Relaxed structures from a DFT study of Te on Si's site at the 30° Shockley partial in Si (Fd-3m)

They can include metastable forms and reference structures, such as a clean host or a free molecule. Learned potentials proposed many of the starting structures, and made any amorphous part.

The defect in the dipole's cell (Si575Te), relaxed in r2SCAN:
576
Lattice="20.5541 -18.8822 0.9265 19.5229 18.8822 -0.7957 0 0 15.3992" pbc="T T T"
Si 11.991 9.029 -0.314
Si 27.559 9.833 -0.276
Si 25.375 6.677 -0.178
Si 25.356 9.025 -0.185
Si 14.231 9.81 -0.201
Si 14.258 12.177 -0.181
Si 16.546 3.533 -0.081
Si 23.206 3.54 -0.076
Si 16.495 5.889 -0.149
Si 23.163 5.89 -0.125
Si 18.72 6.67 -0.122
Si 18.702 9.025 -0.138
Si 20.926 9.809 -0.135
Si 20.937 12.165 -0.107
Si 23.156 12.95 -0.133
Si 16.5 12.952 -0.117
Si 23.194 15.305 -0.067
Si 21.003 2.742 -0.045
Si 16.562 15.311 -0.046
Si 18.804 16.106 -0.02
Si 12.38 -0.411 0.143
Si 18.914 -0.397 0.086
Si 14.552 0.389 0.072
Si 21.118 0.389 0.067
Si 12.425 -2.779 0.267
Si 25.763 -2.743 0.266
Si 28.09 -6.659 0.41
Si 10.289 -6.034 0.431
Si 10.286 -3.726 0.435
Si 30.325 -5.835 0.512
Si 30.326 -3.442 0.453
Si 8.047 -6.719 0.552
Si 5.878 -2.774 0.67
Si 32.604 -2.728 0.824
Si 5.954 -0.393 0.848
Si 3.79 0.41 0.938
Si 39.557 -0.408 1.061
Si 37.368 0.397 1.109
Si 4.069 2.764 1.16
Si 6.336 3.53 1.243
Si 32.845 -0.387 1.264
Si 6.38 5.894 1.321
Si 31.088 2.737 1.406
Si 33.214 3.611 1.386
Si 33.155 5.95 1.45
Si 8.628 6.647 1.522
Si 28.676 6.739 1.565
Si 28.684 9.078 1.623
Si 10.876 9.839 1.584
Si 9.187 -0.625 1.717
Si 10.95 2.693 1.682
Si 13.134 5.879 1.683
Si 26.49 5.906 1.743
Si 15.354 9.03 1.737
Si 24.246 9.802 1.749
Si 13.172 3.516 1.765
Si 26.501 3.554 1.766
Si 19.835 5.883 1.812
Si 15.364 6.669 1.76
Si 22.05 6.669 1.801
Si 22.031 9.02 1.787
Si 17.586 9.81 1.784
Si 24.251 12.15 1.774
Si 17.605 12.169 1.812
Si 19.835 12.954 1.828
Si 28.825 -0.384 1.937
Si 24.475 0.394 1.946
Si 17.674 2.744 1.866
Si 24.312 2.742 1.851
Si 19.888 3.529 1.872
Si 19.888 15.31 1.898
Si 22.114 16.107 1.882
Si 15.598 -0.4 2.045
Si 22.269 -0.4 1.983
Si 11.247 0.367 2.039
Si 17.803 0.392 2.009
Si 17.981 -16.117 2.078
Si 20.203 -15.319 2.069
Si 20.248 -12.962 2.145
Si 20.181 -3.534 2.119
Si 15.729 -2.753 2.131
Si 22.399 -2.753 2.128
Si 15.843 -12.154 2.187
Si 22.476 -12.177 2.166
Si 15.832 -9.805 2.22
Si 22.492 -9.818 2.197
Si 18.047 -9.024 2.188
Si 24.725 -9.039 2.248
Si 18.021 -6.671 2.179
Si 24.713 -6.677 2.229
Si 13.574 -5.905 2.24
Si 20.238 -5.888 2.173
Si 13.53 -3.551 2.193
Si 26.902 -3.526 2.233
Si 11.391 -9.063 2.337
Si 26.944 -5.889 2.31
Si 9.171 -2.885 2.327
Si 29.13 -2.708 2.319
Si 30.905 0.569 2.251
Si 29.202 -9.852 2.407
Si 11.378 -6.724 2.367
Si 31.45 -6.66 2.469
Si 6.94 -5.956 2.498
Si 6.962 -3.617 2.545
Si 33.7 -5.909 2.662
Si 33.749 -3.544 2.734
Si 7.258 0.364 2.697
Si 36.017 -2.776 2.813
Si 2.72 -0.406 2.857
Si 0.53 0.399 2.907
Si 36.3 -0.421 3.029
Si 34.133 0.375 3.122
Si 7.481 2.705 3.151
Si 34.227 2.753 3.29
Si 32.085 6.738 3.406
Si 9.75 3.432 3.539
Te 29.74 3.721 3.471
Si 9.754 5.824 3.48
Si 29.801 6.286 3.542
Si 11.992 9.029 3.537
Si 11.988 6.648 3.582
Si 27.572 9.812 3.582
Si 14.315 2.735 3.731
Si 16.489 5.884 3.702
Si 23.164 5.886 3.726
Si 18.715 6.667 3.729
Si 25.372 6.68 3.674
Si 18.701 9.024 3.711
Si 25.358 9.029 3.665
Si 14.229 9.813 3.652
Si 20.924 9.809 3.716
Si 14.252 12.182 3.676
Si 20.942 12.165 3.742
Si 16.494 12.953 3.74
Si 23.165 12.952 3.715
Si 21.012 2.744 3.806
Si 27.328 2.656 3.766
Si 16.539 3.527 3.77
Si 23.216 3.534 3.782
Si 16.549 15.313 3.815
Si 23.215 15.309 3.778
Si 18.789 16.106 3.837
Si 18.955 -0.394 3.925
Si 25.5 -0.417 3.92
Si 27.682 0.342 3.85
Si 21.159 0.392 3.906
Si 21.283 -16.115 3.989
Si 16.905 -15.314 4.029
Si 23.524 -15.321 4.018
Si 19.061 -2.747 4.034
Si 12.228 -0.43 4.049
Si 14.44 0.385 3.952
Si 16.925 -12.958 4.1
Si 23.581 -12.962 4.094
Si 19.145 -12.172 4.078
Si 19.15 -9.816 4.111
Si 21.374 -9.035 4.119
Si 21.352 -6.679 4.108
Si 16.91 -5.888 4.106
Si 23.578 -5.902 4.139
Si 16.853 -3.536 4.056
Si 23.52 -3.549 4.076
Si 12.418 -2.776 4.124
Si 25.742 -2.763 4.127
Si 25.822 -12.188 4.163
Si 12.521 -9.812 4.236
Si 25.847 -9.82 4.187
Si 14.731 -9.019 4.156
Si 14.7 -6.672 4.154
Si 28.087 -9.041 4.305
Si 28.093 -6.662 4.26
Si 10.245 -5.916 4.29
Si 10.227 -3.555 4.299
Si 30.344 -3.459 4.298
Si 8.044 -6.723 4.406
Si 30.332 -5.847 4.36
Si 5.918 -2.792 4.512
Si 6.134 -0.43 4.635
Si 32.631 -2.745 4.657
Si 3.927 0.392 4.742
Si 30.927 0.554 4.71
Si 33.002 -0.416 5.022
Si 39.497 -0.408 4.952
Si 37.304 0.395 5.015
Si 4.088 2.756 5
Si 6.351 3.519 5.077
Si 33.166 3.624 5.224
Si 6.389 5.887 5.162
Si 33.148 5.959 5.326
Si 8.634 6.645 5.367
Si 10.876 9.838 5.436
Si 10.924 2.679 5.547
Si 31.02 2.766 5.492
Si 13.125 5.868 5.537
Si 28.667 6.738 5.541
Si 28.68 9.076 5.508
Si 13.158 3.501 5.619
Si 26.471 5.905 5.6
Si 15.358 6.66 5.611
Si 15.353 9.023 5.586
Si 22.029 9.017 5.637
Si 17.586 9.805 5.633
Si 24.243 9.799 5.601
Si 24.247 12.147 5.628
Si 28.975 -0.371 5.71
Si 17.676 2.745 5.713
Si 24.282 2.74 5.735
Si 19.889 3.529 5.721
Si 26.461 3.559 5.712
Si 19.834 5.882 5.661
Si 22.049 6.665 5.651
Si 17.609 12.164 5.659
Si 19.839 12.952 5.675
Si 19.896 15.309 5.741
Si 22.124 16.108 5.722
Si 17.826 0.393 5.83
Si 24.435 0.389 5.846
Si 17.966 -16.118 5.944
Si 20.192 -15.318 5.928
Si 15.631 -0.401 5.85
Si 22.24 -0.405 5.864
Si 20.242 -12.961 5.998
Si 15.837 -12.154 6.04
Si 22.471 -12.173 6.019
Si 22.491 -9.814 6.049
Si 18.045 -9.025 6.041
Si 18.017 -6.673 6.035
Si 20.234 -5.892 6.027
Si 13.536 -3.556 6.042
Si 20.176 -3.538 5.972
Si 15.734 -2.755 5.973
Si 22.392 -2.756 5.982
Si 11.093 0.347 5.989
Si 15.828 -9.804 6.074
Si 24.725 -9.035 6.1
Si 24.718 -6.672 6.079
Si 13.579 -5.909 6.084
Si 26.919 -3.52 6.08
Si 29.157 -2.702 6.149
Si 11.388 -9.069 6.17
Si 11.38 -6.731 6.169
Si 26.954 -5.885 6.16
Si 29.203 -9.855 6.256
Si 31.445 -6.662 6.325
Si 9.145 -2.875 6.305
Si 6.933 -5.959 6.353
Si 6.944 -3.622 6.423
Si 33.69 -5.902 6.521
Si 33.732 -3.534 6.604
Si 7.095 0.393 6.65
Si 35.995 -2.767 6.674
Si 2.781 -0.405 6.653
Si 0.588 0.399 6.717
Si 36.158 -0.403 6.927
Si 9.145 -0.622 6.961
Si 33.949 0.417 7.039
Si 7.453 2.723 7.02
Si 34.165 2.781 7.155
Si 9.747 5.829 7.334
Si 32.032 6.721 7.27
Si 9.736 3.441 7.394
Si 29.821 3.547 7.392
Si 29.836 5.908 7.391
Si 11.985 6.648 7.433
Si 11.992 9.026 7.386
Si 27.554 9.831 7.441
Si 25.363 6.674 7.533
Si 25.351 9.023 7.517
Si 14.231 9.809 7.499
Si 14.258 12.176 7.52
Si 27.827 0.408 7.644
Si 14.328 2.735 7.578
Si 27.637 2.752 7.575
Si 16.545 3.532 7.62
Si 16.494 5.888 7.552
Si 23.154 5.883 7.58
Si 18.718 6.668 7.58
Si 18.702 9.024 7.563
Si 20.924 9.807 7.567
Si 20.937 12.163 7.593
Si 23.156 12.95 7.567
Si 16.5 12.952 7.583
Si 23.194 15.306 7.632
Si 25.616 -0.404 7.744
Si 20.988 2.738 7.668
Si 23.185 3.531 7.652
Si 16.561 15.311 7.656
Si 18.803 16.107 7.68
Si 21.296 -16.116 7.833
Si 12.381 -0.412 7.842
Si 18.91 -0.4 7.787
Si 14.553 0.389 7.772
Si 21.113 0.385 7.769
Si 16.871 -15.315 7.884
Si 23.536 -15.324 7.859
Si 23.586 -12.964 7.938
Si 19.138 -12.173 7.931
Si 16.842 -3.538 7.908
Si 23.532 -3.538 7.923
Si 19.05 -2.752 7.886
Si 16.916 -12.958 7.956
Si 25.828 -12.194 8.007
Si 19.151 -9.816 7.962
Si 25.849 -9.826 8.034
Si 14.711 -9.033 8.01
Si 21.375 -9.032 7.97
Si 14.685 -6.683 8.007
Si 21.358 -6.675 7.957
Si 16.896 -5.892 7.958
Si 23.585 -5.895 7.988
Si 12.425 -2.78 7.967
Si 25.758 -2.751 7.965
Si 12.496 -9.815 8.091
Si 28.09 -6.666 8.112
Si 10.288 -6.036 8.133
Si 10.286 -3.727 8.135
Si 28.088 -9.045 8.155
Si 30.325 -5.842 8.213
Si 30.328 -3.452 8.155
Si 8.046 -6.721 8.255
Si 5.879 -2.773 8.369
Si 32.599 -2.72 8.528
Si 5.955 -0.393 8.546
Si 3.792 0.41 8.637
Si 39.555 -0.408 8.761
Si 37.364 0.397 8.812
Si 4.073 2.764 8.857
Si 6.34 3.529 8.941
Si 32.821 -0.378 8.976
Si 6.382 5.894 9.02
Si 33.114 3.609 9.118
Si 33.14 5.947 9.173
Si 8.63 6.646 9.222
Si 30.909 2.868 9.346
Si 28.691 6.717 9.308
Si 28.686 9.056 9.328
Si 10.877 9.838 9.285
Si 9.188 -0.626 9.416
Si 10.95 2.693 9.382
Si 13.134 5.878 9.384
Si 26.495 5.896 9.438
Si 15.354 9.03 9.438
Si 13.172 3.515 9.465
Si 26.53 3.544 9.502
Si 19.832 5.881 9.515
Si 15.363 6.668 9.461
Si 22.048 6.666 9.506
Si 22.03 9.018 9.489
Si 17.585 9.809 9.484
Si 24.246 9.801 9.452
Si 24.251 12.15 9.474
Si 17.606 12.169 9.511
Si 19.835 12.954 9.527
Si 28.823 -0.383 9.647
Si 24.465 0.39 9.65
Si 17.666 2.743 9.571
Si 24.332 2.742 9.561
Si 19.879 3.527 9.58
Si 19.889 15.311 9.597
Si 22.114 16.107 9.581
Si 15.596 -0.401 9.746
Si 22.263 -0.402 9.686
Si 11.247 0.367 9.739
Si 17.8 0.391 9.71
Si 17.969 -16.116 9.783
Si 20.196 -15.318 9.769
Si 20.246 -12.962 9.845
Si 20.18 -3.536 9.819
Si 15.728 -2.755 9.832
Si 22.397 -2.754 9.827
Si 15.828 -12.156 9.895
Si 22.475 -12.178 9.865
Si 15.827 -9.807 9.924
Si 22.491 -9.819 9.897
Si 18.043 -9.026 9.889
Si 24.724 -9.041 9.948
Si 18.019 -6.673 9.88
Si 24.712 -6.68 9.929
Si 13.572 -5.907 9.941
Si 20.237 -5.89 9.874
Si 13.529 -3.553 9.893
Si 26.902 -3.531 9.93
Si 11.386 -9.065 10.045
Si 26.943 -5.893 10.009
Si 9.171 -2.885 10.027
Si 29.125 -2.708 10.009
Si 30.887 0.606 9.954
Si 29.203 -9.855 10.107
Si 11.376 -6.727 10.069
Si 31.451 -6.663 10.169
Si 6.939 -5.954 10.2
Si 6.962 -3.616 10.245
Si 33.699 -5.907 10.361
Si 33.746 -3.542 10.435
Si 7.258 0.364 10.396
Si 36.014 -2.774 10.513
Si 2.722 -0.406 10.554
Si 0.533 0.4 10.604
Si 36.293 -0.419 10.73
Si 34.129 0.383 10.821
Si 7.482 2.705 10.851
Si 34.206 2.764 10.991
Si 32.03 6.718 11.114
Si 9.75 3.431 11.239
Si 29.781 3.719 11.228
Si 9.754 5.822 11.18
Si 29.79 6.027 11.238
Si 11.991 9.028 11.237
Si 11.987 6.648 11.282
Si 27.578 9.809 11.281
Si 14.311 2.735 11.432
Si 27.644 2.768 11.423
Si 16.488 5.884 11.403
Si 23.174 5.884 11.425
Si 18.713 6.667 11.431
Si 25.385 6.677 11.373
Si 18.701 9.024 11.411
Si 25.363 9.026 11.363
Si 14.229 9.813 11.351
Si 20.924 9.811 11.415
Si 14.253 12.182 11.374
Si 20.942 12.167 11.441
Si 16.495 12.954 11.438
Si 23.165 12.952 11.414
Si 27.691 0.401 11.543
Si 21.018 2.742 11.508
Si 16.532 3.526 11.473
Si 23.226 3.531 11.484
Si 16.551 15.313 11.512
Si 23.216 15.31 11.477
Si 18.791 16.106 11.535
Si 18.952 -0.396 11.626
Si 25.519 -0.398 11.619
Si 21.155 0.39 11.607
Si 21.29 -16.115 11.682
Si 16.891 -15.312 11.73
Si 23.529 -15.321 11.714
Si 19.059 -2.749 11.733
Si 12.227 -0.43 11.749
Si 14.439 0.385 11.653
Si 16.926 -12.957 11.801
Si 23.583 -12.962 11.792
Si 19.145 -12.171 11.778
Si 19.151 -9.814 11.81
Si 21.375 -9.033 11.818
Si 21.354 -6.676 11.807
Si 16.907 -5.892 11.806
Si 23.58 -5.898 11.838
Si 16.851 -3.539 11.756
Si 23.526 -3.541 11.774
Si 12.417 -2.776 11.824
Si 25.746 -2.746 11.816
Si 25.824 -12.188 11.862
Si 12.512 -9.833 11.938
Si 25.848 -9.82 11.886
Si 14.717 -9.028 11.859
Si 14.697 -6.679 11.854
Si 28.088 -9.041 12.004
Si 28.094 -6.662 11.959
Si 10.245 -5.915 11.99
Si 10.227 -3.555 11.999
Si 30.343 -3.453 11.994
Si 8.046 -6.726 12.105
Si 30.331 -5.842 12.056
Si 5.918 -2.79 12.212
Si 6.134 -0.429 12.335
Si 32.63 -2.736 12.355
Si 3.927 0.392 12.441
Si 30.935 0.603 12.411
Si 39.501 -0.408 12.648
Si 32.99 -0.405 12.718
Si 37.31 0.396 12.709
Si 4.089 2.756 12.698
Si 6.351 3.519 12.776
Si 33.143 3.617 12.935
Si 6.389 5.887 12.861
Si 30.943 2.859 13.041
Si 33.152 5.953 13.009
Si 8.634 6.645 13.067
Si 10.875 9.842 13.134
Si 10.921 2.679 13.248
Si 13.124 5.867 13.237
Si 28.692 6.724 13.2
Si 28.689 9.061 13.2
Si 13.155 3.5 13.321
Si 26.535 3.554 13.348
Si 26.495 5.903 13.296
Si 15.356 6.661 13.311
Si 22.055 6.669 13.346
Si 15.352 9.024 13.286
Si 22.031 9.02 13.334
Si 17.585 9.806 13.333
Si 24.247 9.799 13.297
Si 24.247 12.147 13.327
Si 28.984 -0.358 13.391
Si 17.676 2.745 13.412
Si 24.338 2.749 13.417
Si 19.89 3.529 13.417
Si 19.839 5.883 13.36
Si 17.61 12.165 13.357
Si 19.839 12.953 13.374
Si 19.896 15.31 13.44
Si 22.124 16.108 13.421
Si 17.825 0.393 13.53
Si 24.442 0.396 13.54
Si 17.982 -16.118 13.628
Si 20.203 -15.317 13.619
Si 15.63 -0.401 13.551
Si 22.247 -0.4 13.562
Si 20.247 -12.959 13.695
Si 15.837 -12.151 13.738
Si 22.475 -12.172 13.716
Si 22.493 -9.813 13.747
Si 18.046 -9.023 13.74
Si 18.019 -6.671 13.734
Si 20.236 -5.889 13.726
Si 13.536 -3.556 13.742
Si 20.179 -3.535 13.671
Si 15.733 -2.754 13.673
Si 22.395 -2.752 13.68
Si 11.092 0.348 13.689
Si 15.831 -9.804 13.772
Si 24.727 -9.033 13.799
Si 24.719 -6.669 13.777
Si 13.579 -5.909 13.783
Si 26.918 -3.51 13.774
Si 29.154 -2.688 13.843
Si 11.389 -9.067 13.866
Si 11.381 -6.73 13.869
Si 26.953 -5.878 13.855
Si 29.203 -9.854 13.955
Si 31.445 -6.657 14.023
Si 9.144 -2.874 14.004
Si 6.934 -5.957 14.05
Si 6.944 -3.621 14.123
Si 33.691 -5.901 14.219
Si 33.736 -3.533 14.296
Si 35.999 -2.768 14.372
Si 2.781 -0.405 14.353
Si 0.59 0.399 14.415
Si 7.093 0.394 14.35
Si 36.167 -0.404 14.621
Si 9.143 -0.621 14.661
Si 33.963 0.421 14.725
Si 7.451 2.723 14.721
Si 34.216 2.778 14.817
Si 29.84 3.55 15.023
Si 9.746 5.829 15.034
Si 32.04 6.721 14.953
Si 9.733 3.441 15.095
Si 29.842 5.911 15.076
Si 11.983 6.649 15.132
Si 27.844 0.42 15.332
Si 14.328 2.735 15.277
Si 27.657 2.763 15.263
Si 25.63 -0.395 15.438
Si 21.299 -16.115 15.529
Si 16.907 -15.313 15.566
Si 23.537 -15.323 15.557
Si 16.928 -12.956 15.646
Si 23.587 -12.964 15.637
Si 19.146 -12.17 15.628
Si 16.844 -3.537 15.607
Si 23.536 -3.533 15.622
Si 19.052 -2.75 15.584
Si 25.829 -12.193 15.706
Si 19.155 -9.813 15.66
Si 25.849 -9.824 15.733
Si 14.714 -9.032 15.707
Si 21.378 -9.029 15.669
Si 14.687 -6.682 15.706
Si 21.361 -6.672 15.656
Si 16.898 -5.89 15.657
Si 23.587 -5.891 15.687
Si 12.5 -9.815 15.784
Si 28.087 -9.041 15.853
